Relaxed structures: I41/amd YSi2(101) on P63mc GaN(11-20)

3 cells of YSi2(101) on 3 of GaN(11-20), with [11-1] along [1-101]; the film is strained by −1.0% and −3.5% in the plane and +2.9% along its normal. The learned potential PET-MAD placed the film on the substrate, for up to three pairs of terminations. DFT then relaxed up to 6 Å on each side of the interface, with the rest of the substrate held and the rest of the film rigid, and the same atoms of each slab alone.

The interface (72 Ga, 72 N, 48 Si and 24 Y atoms), relaxed in r2SCAN+rVV10:
216
Lattice="5.1828 5.512 0 -10.3655 5.512 0 0 0 48" pbc="T T F"
N -4.525 4.575 7.015
N 0.658 4.575 7.015
N -7.115 6.446 7.014
N -1.933 6.446 7.014
N 3.25 6.446 7.014
N -4.525 10.087 7.015
Ga -0.126 0.725 7.243
Ga -7.901 4.783 7.241
Ga -2.718 4.783 7.241
Ga 2.465 4.783 7.241
Ga -5.309 6.237 7.243
Ga -0.126 6.237 7.243
N 0.642 1.835 8.601
Ga -2.591 1.857 8.563
Ga -5.184 3.653 8.562
N -1.95 3.675 8.601
Ga -0.001 3.653 8.562
N 3.233 3.675 8.601
N -4.54 7.347 8.601
N 0.642 7.347 8.601
Ga -7.774 7.369 8.563
Ga -2.591 7.369 8.563
Ga -5.184 9.165 8.562
N -1.95 9.187 8.601
Ga -0.005 0.911 10.219
Ga -7.779 4.6 10.218
N -4.551 4.583 10.191
Ga -2.597 4.6 10.218
N 0.632 4.583 10.191
Ga 2.586 4.6 10.218
N -7.143 6.439 10.191
Ga -5.188 6.424 10.219
N -1.96 6.439 10.191
Ga -0.005 6.424 10.219
N 3.223 6.439 10.191
N -4.551 10.095 10.191
Ga -2.592 1.837 11.786
N 0.639 1.837 11.786
Ga -5.183 3.675 11.786
N -1.953 3.675 11.786
Ga 0 3.675 11.786
N 3.23 3.675 11.786
Ga -7.774 7.349 11.786
N -4.544 7.349 11.786
Ga -2.592 7.349 11.786
N 0.639 7.349 11.786
Ga -5.183 9.187 11.786
N -1.953 9.187 11.786
Ga 0 0.919 13.377
Ga -7.774 4.593 13.377
N -4.544 4.593 13.377
Ga -2.592 4.593 13.377
N 0.639 4.593 13.377
Ga 2.591 4.593 13.377
N -7.135 6.431 13.377
Ga -5.183 6.431 13.377
N -1.953 6.431 13.377
Ga 0 6.431 13.377
N 3.23 6.431 13.377
N -4.544 10.105 13.377
Ga -2.592 1.837 14.968
N 0.639 1.837 14.968
Ga -5.183 3.675 14.968
N -1.953 3.675 14.968
Ga 0 3.675 14.968
N 3.23 3.675 14.968
Ga -7.774 7.349 14.968
N -4.544 7.349 14.968
Ga -2.592 7.349 14.968
N 0.639 7.349 14.968
Ga -5.183 9.187 14.968
N -1.953 9.187 14.968
Ga 0 0.919 16.559
Ga -7.774 4.593 16.559
N -4.544 4.593 16.559
Ga -2.592 4.593 16.559
N 0.639 4.593 16.559
Ga 2.591 4.593 16.559
N -7.135 6.431 16.559
Ga -5.183 6.431 16.559
N -1.953 6.431 16.559
Ga 0 6.431 16.559
N 3.23 6.431 16.559
N -4.544 10.105 16.559
Ga -2.592 1.837 18.15
N 0.639 1.837 18.15
Ga -5.183 3.675 18.15
N -1.953 3.675 18.15
Ga 0 3.675 18.15
N 3.23 3.675 18.15
Ga -7.774 7.349 18.15
N -4.544 7.349 18.15
Ga -2.592 7.349 18.15
N 0.639 7.349 18.15
Ga -5.183 9.187 18.15
N -1.953 9.187 18.15
Ga -7.77 4.589 19.733
N -4.545 4.602 19.746
Ga -2.594 4.594 19.746
N 0.64 4.597 19.729
Ga 2.592 4.609 19.714
N -7.13 6.422 19.719
Ga -5.181 6.439 19.748
N -1.953 6.428 19.741
Ga -0.004 6.432 19.723
N 3.234 6.439 19.74
N -4.537 10.105 19.746
Ga 0.004 0.916 19.753
Ga -2.58 1.849 21.34
N 0.643 1.831 21.348
Ga -5.171 3.683 21.343
N -1.953 3.685 21.339
Ga -0.007 3.658 21.302
N 3.244 3.672 21.267
Ga -2.597 7.338 21.336
Ga -7.772 7.361 21.287
N -4.535 7.364 21.337
N 0.647 7.364 21.288
N -1.939 9.168 21.316
Ga -5.176 9.202 21.352
Ga 2.605 4.612 22.811
N -7.064 6.411 22.811
Ga -0.044 6.431 22.819
Ga -7.773 4.612 22.855
N 0.656 4.631 22.854
N -1.987 6.412 22.94
N 3.247 6.431 22.915
Ga 0.025 0.956 23.018
Ga -2.579 4.539 22.993
N -4.529 4.588 22.951
Ga -5.113 6.444 22.951
N -4.532 10.128 22.95
N 3.297 3.66 24.338
Ga 0.028 3.682 24.393
Ga -7.637 7.252 24.405
N 0.556 7.357 24.38
N 0.774 1.939 24.541
N -1.902 3.537 24.525
N -2.006 9.297 24.511
Ga -2.617 1.656 24.624
Ga -5.154 3.739 24.596
N -4.539 7.301 24.615
Ga -2.573 7.333 24.607
Ga -5.073 9.215 24.634
Si 3.067 4.722 25.76
Si -0.354 6.742 25.787
Si -8.038 4.642 25.878
Y -5.297 6.198 26.604
Y -1.832 4.206 26.72
Y 1.436 2.158 26.794
Si -4.584 3.337 27.088
Y 1.506 6.062 27.761
Y -5.354 9.902 27.846
Y -1.989 7.978 27.875
Si -7.754 5.309 28.134
Si -0.986 1.726 28.165
Si -3.469 5.286 28.818
Si -6.777 7.348 28.915
Si 0.111 3.688 28.995
Si -4.447 7.435 29.332
Si -1.08 5.687 29.423
Si 2.431 3.812 29.458
Si 0.143 7.761 29.806
Si 3.511 5.828 29.975
Si -3.382 9.514 29.966
Y 1.106 1.358 30.666
Y -2.33 3.178 30.682
Y -5.803 5.05 30.668
Y 0.993 5.262 31.633
Y -2.454 7.113 31.6
Y -5.898 8.92 31.612
Si -1.391 0.773 32.245
Si -4.846 2.61 32.245
Si -8.302 4.447 32.245
Si -0.335 2.763 32.894
Si -3.79 4.601 32.894
Si -7.245 6.438 32.894
Si 1.95 2.885 33.267
Si -1.505 4.723 33.267
Si -4.96 6.56 33.267
Si 3.014 4.874 33.913
Si -0.441 6.711 33.913
Si -3.896 8.549 33.913
Y -2.822 2.266 34.558
Y -6.277 4.104 34.558
Y -9.732 5.941 34.558
Y 0.513 4.337 35.529
Y -2.942 6.175 35.529
Y -6.397 8.012 35.529
Si 3.292 5.376 36.175
Si -0.163 7.214 36.175
Si -3.618 9.051 36.175
Si -0.831 1.836 36.827
Si -4.286 3.674 36.827
Si -7.741 5.511 36.827
Si 1.461 1.976 37.149
Si -1.995 3.814 37.149
Si -5.45 5.651 37.149
Si 2.521 3.933 37.853
Si -0.934 5.77 37.853
Si -4.389 7.608 37.853
Y 1.822 6.771 38.414
Y -1.634 8.609 38.414
Y -5.089 10.446 38.414
Y -0.032 3.316 39.446
Y -3.487 5.154 39.446
Y -6.942 6.991 39.446
Si 2.716 4.294 40.151
Si -0.74 6.131 40.151
Si -4.195 7.968 40.151
Si -1.391 0.787 40.691
Si -4.847 2.624 40.691
Si -8.302 4.462 40.691
Si -2.553 2.765 41.045
Si -6.009 4.603 41.045
Si -9.464 6.44 41.045

The strained slab of I41/amd YSi2(101) alone (48 Si and 24 Y atoms), relaxed in r2SCAN+rVV10:
72
Lattice="5.1828 5.512 0 -10.3655 5.512 0 0 0 28" pbc="T T F"
Si -1.241 1.152 6.547
Si -4.697 2.989 6.547
Si -8.152 4.826 6.547
Y 1.483 2.062 7.259
Y -1.972 3.9 7.259
Y -5.428 5.737 7.259
Y 1.509 6.245 8.235
Y -1.946 8.082 8.235
Y -5.401 9.919 8.235
Si -0.943 1.683 8.78
Si -4.398 3.521 8.781
Si -7.853 5.358 8.78
Si 0.131 3.685 9.311
Si -3.325 5.523 9.311
Si -6.78 7.36 9.311
Si 2.4 3.783 9.714
Si -1.055 5.62 9.714
Si -4.51 7.458 9.714
Si 3.479 5.755 10.425
Si 0.023 7.593 10.425
Si -3.432 9.43 10.425
Y 1.118 1.344 11.038
Y -2.337 3.182 11.038
Y -5.793 5.019 11.038
Y 0.95 5.175 11.954
Y -2.505 7.013 11.954
Y -5.96 8.85 11.954
Si -1.386 0.785 12.65
Si -4.841 2.623 12.65
Si -8.296 4.46 12.65
Si -0.33 2.776 13.298
Si -3.785 4.613 13.298
Si -7.24 6.45 13.298
Si 1.955 2.898 13.672
Si -1.5 4.735 13.672
Si -4.955 6.573 13.672
Si 3.019 4.886 14.318
Si -0.436 6.724 14.318
Si -3.891 8.561 14.318
Y -2.817 2.279 14.962
Y -6.272 4.116 14.962
Y -9.727 5.953 14.962
Y 0.518 4.35 15.933
Y -2.937 6.187 15.933
Y -6.392 8.024 15.933
Si 3.298 5.389 16.58
Si -0.158 7.226 16.58
Si -3.613 9.063 16.58
Si -0.826 1.849 17.231
Si -4.281 3.686 17.231
Si -7.736 5.523 17.231
Si 1.466 1.989 17.553
Si -1.989 3.826 17.553
Si -5.445 5.664 17.553
Si 2.527 3.946 18.257
Si -0.929 5.783 18.257
Si -4.384 7.62 18.257
Y 1.827 6.784 18.818
Y -1.628 8.621 18.818
Y -5.084 10.459 18.818
Y -0.027 3.329 19.85
Y -3.482 5.166 19.85
Y -6.937 7.003 19.85
Si 2.721 4.306 20.555
Si -0.735 6.144 20.555
Si -4.19 7.981 20.555
Si -1.386 0.799 21.096
Si -4.842 2.637 21.096
Si -8.297 4.474 21.096
Si -2.548 2.778 21.45
Si -6.003 4.615 21.45
Si -9.459 6.452 21.45

The interface (72 Ga, 72 N, 48 Si and 24 Y atoms), relaxed in r2SCAN+rVV10:
216
Lattice="5.1828 5.512 0 -10.3655 5.512 0 0 0 48" pbc="T T F"
N -4.525 4.575 7.147
N 0.658 4.575 7.147
N -7.115 6.446 7.146
N -1.933 6.446 7.146
N 3.25 6.446 7.146
N -4.525 10.087 7.147
Ga -0.126 0.725 7.374
Ga -7.901 4.783 7.372
Ga -2.718 4.783 7.372
Ga 2.465 4.783 7.372
Ga -5.309 6.237 7.374
Ga -0.126 6.237 7.374
N 0.642 1.835 8.733
Ga -2.591 1.857 8.695
Ga -5.184 3.653 8.694
N -1.95 3.675 8.733
Ga -0.001 3.653 8.694
N 3.233 3.675 8.733
N -4.54 7.347 8.733
N 0.642 7.347 8.733
Ga -7.774 7.369 8.695
Ga -2.591 7.369 8.695
Ga -5.184 9.165 8.694
N -1.95 9.187 8.733
N -4.551 4.583 10.322
N 0.632 4.583 10.322
N -7.143 6.439 10.323
N -1.96 6.439 10.323
N 3.223 6.439 10.323
N -4.551 10.095 10.322
Ga -0.005 0.911 10.35
Ga -7.779 4.6 10.35
Ga -2.597 4.6 10.35
Ga 2.586 4.6 10.35
Ga -5.188 6.424 10.35
Ga -0.005 6.424 10.35
Ga -2.592 1.837 11.917
N 0.639 1.837 11.917
Ga -5.183 3.675 11.917
N -1.953 3.675 11.917
Ga 0 3.675 11.917
N 3.23 3.675 11.917
Ga -7.774 7.349 11.917
N -4.544 7.349 11.917
Ga -2.592 7.349 11.917
N 0.639 7.349 11.917
Ga -5.183 9.187 11.917
N -1.953 9.187 11.917
Ga 0 0.919 13.508
Ga -7.774 4.593 13.508
N -4.544 4.593 13.508
Ga -2.592 4.593 13.508
N 0.639 4.593 13.508
Ga 2.591 4.593 13.508
N -7.135 6.431 13.508
Ga -5.183 6.431 13.508
N -1.953 6.431 13.508
Ga 0 6.431 13.508
N 3.23 6.431 13.508
N -4.544 10.105 13.508
Ga -2.592 1.837 15.1
N 0.639 1.837 15.1
Ga -5.183 3.675 15.1
N -1.953 3.675 15.1
Ga 0 3.675 15.1
N 3.23 3.675 15.1
Ga -7.774 7.349 15.1
N -4.544 7.349 15.1
Ga -2.592 7.349 15.1
N 0.639 7.349 15.1
Ga -5.183 9.187 15.1
N -1.953 9.187 15.1
Ga 0 0.919 16.691
Ga -7.774 4.593 16.691
N -4.544 4.593 16.691
Ga -2.592 4.593 16.691
N 0.639 4.593 16.691
Ga 2.591 4.593 16.691
N -7.135 6.431 16.691
Ga -5.183 6.431 16.691
N -1.953 6.431 16.691
Ga 0 6.431 16.691
N 3.23 6.431 16.691
N -4.544 10.105 16.691
Ga -2.592 1.837 18.282
N 0.639 1.837 18.282
Ga -5.183 3.675 18.282
N -1.953 3.675 18.282
Ga 0 3.675 18.282
N 3.23 3.675 18.282
Ga -7.774 7.349 18.282
N -4.544 7.349 18.282
Ga -2.592 7.349 18.282
N 0.639 7.349 18.282
Ga -5.183 9.187 18.282
N -1.953 9.187 18.282
N -1.945 6.418 19.829
Ga 0.005 0.922 19.874
Ga -7.774 4.606 19.869
N -4.553 4.595 19.883
Ga -2.602 4.587 19.855
N 0.637 4.593 19.882
Ga 2.589 4.586 19.878
N -7.145 6.442 19.897
Ga -5.195 6.43 19.882
Ga 0.006 6.428 19.863
N 3.236 6.418 19.865
N -4.54 10.11 19.854
Ga -2.588 1.83 21.448
N -1.963 3.659 21.407
N 0.646 7.35 21.442
Ga -2.607 7.362 21.357
Ga -5.186 9.187 21.432
N 0.642 1.854 21.463
Ga -5.195 3.675 21.485
Ga -0.016 3.677 21.479
N 3.231 3.679 21.467
N -4.555 7.344 21.476
Ga -7.77 7.361 21.511
N -1.96 9.196 21.455
N -1.903 6.341 22.869
Ga -0.02 0.951 23.037
Ga -2.644 4.554 23.005
Ga 0.036 6.383 23.012
N -4.51 10.179 22.952
N 0.652 4.549 23.108
Ga -7.753 4.633 23.073
N -4.595 4.603 23.109
Ga 2.598 4.583 23.088
N 3.221 6.419 23.06
Ga -5.192 6.452 23.147
N -7.135 6.467 23.157
Ga -2.634 7.41 24.164
N -2.003 3.684 24.499
Ga -5.107 9.25 24.5
Ga -2.65 1.948 24.567
N 3.321 3.707 24.623
N 0.6 7.306 24.578
N -4.424 7.45 24.625
N -2.003 9.111 24.611
N 0.635 1.83 24.671
Ga -5.247 3.627 24.701
Ga -0.148 3.671 24.693
Ga -7.72 7.427 24.788
Si 0.447 0.776 26.104
Y 0.521 6.527 26.683
Y -3.095 8.572 26.708
Y 3.699 4.348 26.774
Si -1.846 1.733 27.016
Si -5.301 4.025 27.144
Si -0.7 3.881 27.317
Si -7.971 6.929 27.341
Si -4.255 5.933 27.892
Si -1.95 5.845 28.046
Si 1.472 3.732 28.331
Si -5.648 7.736 28.345
Si -0.998 7.934 28.738
Si 2.424 5.965 28.821
Si -4.45 9.753 28.858
Y 0.058 1.489 29.491
Y -3.395 3.415 29.523
Y -6.827 5.277 29.569
Y -0.032 5.482 30.476
Y -3.467 7.335 30.513
Y 3.436 3.693 30.598
Si -0.699 8.337 31.039
Si 2.719 6.54 31.08
Si -4.146 10.215 31.133
Si -1.334 2.993 31.71
Si -4.825 4.809 31.774
Si -8.267 6.687 31.76
Si 0.949 3.147 32.186
Si -2.506 4.985 32.186
Si -5.961 6.822 32.186
Si 2.014 5.136 32.831
Si -1.441 6.973 32.831
Si -4.896 8.811 32.831
Y -0.367 0.691 33.476
Y -3.822 2.528 33.476
Y -7.277 4.365 33.476
Y -0.487 4.599 34.447
Y -3.942 6.436 34.447
Y -7.398 8.274 34.447
Si 2.319 5.668 35.088
Si -1.136 7.505 35.088
Si -4.592 9.342 35.088
Si -1.808 2.146 35.736
Si -5.263 3.983 35.736
Si -8.718 5.821 35.736
Si 0.477 2.268 36.11
Si -2.978 4.106 36.11
Si -6.433 5.943 36.11
Si 1.54 4.229 36.722
Si -1.915 6.066 36.722
Si -5.37 7.903 36.722
Y 4.35 5.328 37.361
Y 0.894 7.165 37.361
Y -2.561 9.003 37.361
Y -0.993 3.647 38.379
Y -4.448 5.485 38.379
Y -7.903 7.322 38.379
Si 1.81 4.731 38.948
Si -1.645 6.569 38.948
Si -5.1 8.406 38.948
Si -2.293 1.23 39.643
Si -5.749 3.068 39.643
Si -9.204 4.905 39.643
Si -0.019 1.336 40.224
Si -3.474 3.174 40.224
Si -6.929 5.011 40.224
Si 1.079 3.351 40.736
Si -2.376 5.189 40.736
Si -5.831 7.026 40.736
Y 3.785 4.268 40.971
Y 0.33 6.105 40.971
Y -3.125 7.942 40.971

The strained slab of I41/amd YSi2(101) alone (48 Si and 24 Y atoms), relaxed in r2SCAN+rVV10:
72
Lattice="5.1828 5.512 0 -10.3655 5.512 0 0 0 28" pbc="T T F"
Y 3.889 4.644 6.964
Y 0.434 6.481 6.964
Y -3.022 8.318 6.964
Si -2.034 1.892 7.158
Si -5.489 3.73 7.158
Si -8.944 5.567 7.158
Si -0.948 3.885 7.737
Si -4.403 5.722 7.737
Si -7.858 7.56 7.737
Si 1.339 4.02 8.254
Si -2.116 5.858 8.254
Si -5.571 7.695 8.254
Si 2.436 6.027 8.979
Si -1.019 7.865 8.979
Si -4.474 9.702 8.979
Y 0.038 1.593 9.597
Y -3.417 3.43 9.598
Y -6.872 5.268 9.597
Y 3.362 3.628 10.552
Y -0.093 5.465 10.552
Y -3.549 7.302 10.552
Si 2.69 6.55 11.211
Si -0.765 8.387 11.211
Si -4.22 10.224 11.211
Si -1.395 2.992 11.845
Si -4.85 4.829 11.845
Si -8.305 6.666 11.845
Si 0.882 3.101 12.22
Si -2.573 4.938 12.22
Si -6.028 6.775 12.22
Si 1.947 5.089 12.866
Si -1.509 6.926 12.866
Si -4.964 8.764 12.866
Y -0.434 0.644 13.51
Y -3.889 2.481 13.51
Y -7.345 4.319 13.51
Y -0.554 4.552 14.481
Y -4.01 6.39 14.481
Y -7.465 8.227 14.481
Si 2.251 5.621 15.123
Si -1.204 7.458 15.123
Si -4.659 9.295 15.123
Si -1.875 2.099 15.771
Si -5.33 3.937 15.771
Si -8.785 5.774 15.771
Si 0.41 2.221 16.145
Si -3.045 4.059 16.145
Si -6.501 5.896 16.145
Si 1.473 4.182 16.756
Si -1.982 6.019 16.756
Si -5.438 7.856 16.756
Y 4.282 5.281 17.395
Y 0.827 7.118 17.395
Y -2.628 8.956 17.395
Y -1.06 3.6 18.413
Y -4.515 5.438 18.413
Y -7.97 7.275 18.413
Si 1.743 4.684 18.982
Si -1.712 6.522 18.982
Si -5.167 8.359 18.982
Si 2.822 6.695 19.677
Si -0.633 8.533 19.677
Si -4.088 10.37 19.677
Si -0.086 1.29 20.258
Si -3.542 3.127 20.258
Si -6.997 4.964 20.258
Si 1.012 3.305 20.77
Si -2.443 5.142 20.77
Si -5.898 6.979 20.77
Y 3.718 4.221 21.005
Y 0.263 6.058 21.005
Y -3.192 7.896 21.005

The interface (72 Ga, 72 N, 48 Si and 24 Y atoms), relaxed in r2SCAN+rVV10:
216
Lattice="5.1828 5.512 0 -10.3655 5.512 0 0 0 48" pbc="T T F"
N -4.525 4.575 6.97
N 0.658 4.575 6.97
N -7.115 6.446 6.969
N -1.933 6.446 6.969
N 3.25 6.446 6.969
N -4.525 10.087 6.97
Ga -0.126 0.725 7.197
Ga -7.901 4.783 7.195
Ga -2.718 4.783 7.195
Ga 2.465 4.783 7.195
Ga -5.309 6.237 7.197
Ga -0.126 6.237 7.197
Ga -2.591 1.857 8.518
Ga -5.184 3.653 8.517
Ga -0.001 3.653 8.517
Ga -7.774 7.369 8.518
Ga -2.591 7.369 8.518
Ga -5.184 9.165 8.517
N 0.642 1.835 8.556
N -1.95 3.675 8.556
N 3.233 3.675 8.556
N -4.54 7.347 8.556
N 0.642 7.347 8.556
N -1.95 9.187 8.556
N -4.551 4.583 10.145
N 0.632 4.583 10.145
N -7.143 6.439 10.146
N -1.96 6.439 10.146
N 3.223 6.439 10.146
N -4.551 10.095 10.145
Ga -0.005 0.911 10.173
Ga -7.779 4.6 10.173
Ga -2.597 4.6 10.173
Ga 2.586 4.6 10.173
Ga -5.188 6.424 10.173
Ga -0.005 6.424 10.173
Ga -2.592 1.837 11.74
N 0.639 1.837 11.74
Ga -5.183 3.675 11.74
N -1.953 3.675 11.74
Ga 0 3.675 11.74
N 3.23 3.675 11.74
Ga -7.774 7.349 11.74
N -4.544 7.349 11.74
Ga -2.592 7.349 11.74
N 0.639 7.349 11.74
Ga -5.183 9.187 11.74
N -1.953 9.187 11.74
Ga 0 0.919 13.331
Ga -7.774 4.593 13.331
N -4.544 4.593 13.331
Ga -2.592 4.593 13.331
N 0.639 4.593 13.331
Ga 2.591 4.593 13.331
N -7.135 6.431 13.331
Ga -5.183 6.431 13.331
N -1.953 6.431 13.331
Ga 0 6.431 13.331
N 3.23 6.431 13.331
N -4.544 10.105 13.331
Ga -2.592 1.837 14.923
N 0.639 1.837 14.923
Ga -5.183 3.675 14.923
N -1.953 3.675 14.923
Ga 0 3.675 14.923
N 3.23 3.675 14.923
Ga -7.774 7.349 14.923
N -4.544 7.349 14.923
Ga -2.592 7.349 14.923
N 0.639 7.349 14.923
Ga -5.183 9.187 14.923
N -1.953 9.187 14.923
Ga 0 0.919 16.514
Ga -7.774 4.593 16.514
N -4.544 4.593 16.514
Ga -2.592 4.593 16.514
N 0.639 4.593 16.514
Ga 2.591 4.593 16.514
N -7.135 6.431 16.514
Ga -5.183 6.431 16.514
N -1.953 6.431 16.514
Ga 0 6.431 16.514
N 3.23 6.431 16.514
N -4.544 10.105 16.514
Ga -2.592 1.837 18.105
N 0.639 1.837 18.105
Ga -5.183 3.675 18.105
N -1.953 3.675 18.105
Ga 0 3.675 18.105
N 3.23 3.675 18.105
Ga -7.774 7.349 18.105
N -4.544 7.349 18.105
Ga -2.592 7.349 18.105
N 0.639 7.349 18.105
Ga -5.183 9.187 18.105
N -1.953 9.187 18.105
Ga -0.01 0.926 19.688
Ga -7.774 4.592 19.687
N -4.544 4.59 19.692
Ga -2.591 4.595 19.703
N 0.628 4.595 19.698
Ga 2.575 4.601 19.682
N -7.135 6.426 19.679
Ga -5.184 6.421 19.679
N -1.952 6.432 19.698
Ga -0.002 6.434 19.706
N 3.224 6.434 19.686
N -4.545 10.116 19.687
Ga -7.798 7.364 21.248
N -4.533 7.363 21.248
Ga -5.211 9.175 21.248
N 0.625 1.847 21.279
Ga -2.601 1.856 21.263
Ga -5.17 3.679 21.297
N -1.962 3.692 21.298
Ga -0.018 3.694 21.31
N 3.214 3.672 21.253
Ga -2.58 7.348 21.29
N 0.632 7.354 21.301
N -1.947 9.181 21.271
Ga -0.016 0.871 22.826
Ga -7.84 4.605 22.805
N -4.495 4.649 22.84
Ga 2.563 4.583 22.845
N -7.15 6.407 22.785
Ga -5.194 6.435 22.79
N 3.235 6.399 22.816
N 0.64 4.635 22.88
N -1.939 6.464 22.916
Ga 0.017 6.475 22.942
N -4.598 10.053 22.854
Ga -2.522 4.599 22.965
Ga -2.474 1.947 24.323
N 3.147 3.573 24.389
N 0.732 7.596 24.388
N -2.029 9.262 24.393
N 0.603 1.685 24.456
N -1.781 3.679 24.476
Ga -5.185 3.955 24.503
Ga -7.713 7.146 24.492
N -4.606 7.286 24.467
Ga -2.597 7.365 24.49
Ga -5.261 9.175 24.478
Ga 0.116 3.728 24.571
Si -5.511 6.409 25.767
Si 2.197 3.898 25.917
Si -0.056 1.162 26.03
Si -7.489 4.309 26.074
Si 0.832 7.593 26.181
Si 2.678 6.083 26.517
Si -4.608 9.953 26.633
Si -1.48 7.484 26.674
Si -2.491 5.529 27.205
Y -8.103 6.756 27.636
Y -1.612 2.93 27.825
Y -5.106 4.526 27.761
Y 3.73 4.505 28.797
Y -3.253 8.182 28.848
Y 0.144 6.26 28.863
Si 0.987 3.514 29.157
Si -5.875 7.182 29.332
Si -2.625 5.234 29.512
Si -0.096 1.541 29.934
Si -7.049 5.206 29.979
Si -3.66 3.218 30.055
Si -2.392 1.308 30.428
Si -5.96 3.196 30.435
Si -9.341 5.072 30.42
Si 1.639 4.851 31.035
Si -1.809 6.721 31.086
Si -5.243 8.596 31.089
Y -1.143 3.811 31.707
Y -4.598 5.649 31.707
Y -8.053 7.486 31.707
Y 4.16 5.415 32.678
Y 0.705 7.252 32.678
Y -2.75 9.089 32.678
Si 1.354 4.346 33.32
Si -2.101 6.184 33.32
Si -5.556 8.021 33.32
Si 0.298 2.356 33.968
Si -3.157 4.193 33.968
Si -6.612 6.031 33.968
Si -1.987 2.234 34.342
Si -5.442 4.071 34.342
Si -8.897 5.908 34.342
Si 2.132 5.757 34.987
Si -1.324 7.595 34.987
Si -4.779 9.432 34.987
Y -0.67 4.69 35.632
Y -4.125 6.528 35.632
Y -7.581 8.365 35.632
Y -0.53 0.821 36.569
Y -3.985 2.658 36.569
Y -7.44 4.496 36.569
Si 1.85 5.251 37.223
Si -1.605 7.088 37.223
Si -5.06 8.926 37.223
Si 0.799 3.295 37.909
Si -2.656 5.132 37.909
Si -6.112 6.969 37.909
Si -1.488 3.165 38.216
Si -4.943 5.002 38.216
Si -8.398 6.84 38.216
Si 2.624 6.699 38.852
Si -0.831 8.536 38.852
Si -4.286 10.373 38.852
Y 3.325 3.862 39.487
Y -0.13 5.699 39.487
Y -3.585 7.537 39.487
Y -0.104 1.625 40.347
Y -3.559 3.462 40.347
Y -7.014 5.3 40.347
Si 2.363 6.207 41.09
Si -1.092 8.045 41.09
Si -4.547 9.882 41.09

The strained slab of I41/amd YSi2(101) alone (48 Si and 24 Y atoms), relaxed in r2SCAN+rVV10:
72
Lattice="5.1828 5.512 0 -10.3655 5.512 0 0 0 28" pbc="T T F"
Si -0.707 0.5 6.557
Si -4.162 2.338 6.556
Si -7.618 4.175 6.556
Si 2.17 5.848 6.847
Si -1.285 7.685 6.847
Si -4.74 9.522 6.847
Si 1.092 3.874 7.435
Si -2.363 5.712 7.435
Si -5.818 7.549 7.435
Y -1.649 2.914 8.165
Y -5.104 4.751 8.165
Y -8.559 6.589 8.165
Y 3.652 4.481 9.193
Y 0.197 6.318 9.193
Y -3.258 8.156 9.193
Si 0.9 3.496 9.743
Si -2.555 5.334 9.743
Si -6.01 7.171 9.743
Si -0.167 1.526 10.398
Si -3.622 3.363 10.398
Si -7.077 5.2 10.398
Si -2.457 1.405 10.756
Si -5.912 3.242 10.756
Si -9.367 5.079 10.756
Si 1.664 4.926 11.431
Si -1.791 6.764 11.431
Si -5.247 8.601 11.431
Y -1.129 3.883 12.069
Y -4.585 5.72 12.069
Y -8.04 7.558 12.069
Y 4.174 5.487 13.04
Y 0.719 7.324 13.04
Y -2.737 9.161 13.04
Si 1.368 4.418 13.681
Si -2.087 6.256 13.681
Si -5.543 8.093 13.681
Si 0.311 2.428 14.329
Si -3.144 4.265 14.329
Si -6.599 6.102 14.329
Si -1.973 2.305 14.703
Si -5.429 4.143 14.703
Si -8.884 5.98 14.703
Si 2.145 5.829 15.349
Si -1.31 7.666 15.349
Si -4.766 9.504 15.349
Y -0.657 4.762 15.994
Y -4.112 6.599 15.994
Y -7.567 8.437 15.994
Y -0.517 0.893 16.931
Y -3.972 2.73 16.931
Y -7.427 4.567 16.931
Si 1.863 5.323 17.584
Si -1.592 7.16 17.584
Si -5.047 8.998 17.584
Si 0.812 3.366 18.271
Si -2.643 5.204 18.271
Si -6.098 7.041 18.271
Si -1.475 3.237 18.577
Si -4.93 5.074 18.577
Si -8.385 6.911 18.577
Si 2.637 6.77 19.214
Si -0.818 8.608 19.214
Si -4.273 10.445 19.214
Y 3.339 3.934 19.849
Y -0.116 5.771 19.849
Y -3.572 7.608 19.849
Y -0.091 1.697 20.709
Y -3.546 3.534 20.709
Y -7.001 5.372 20.709
Si 2.376 6.279 21.451
Si -1.079 8.117 21.451
Si -4.534 9.954 21.451
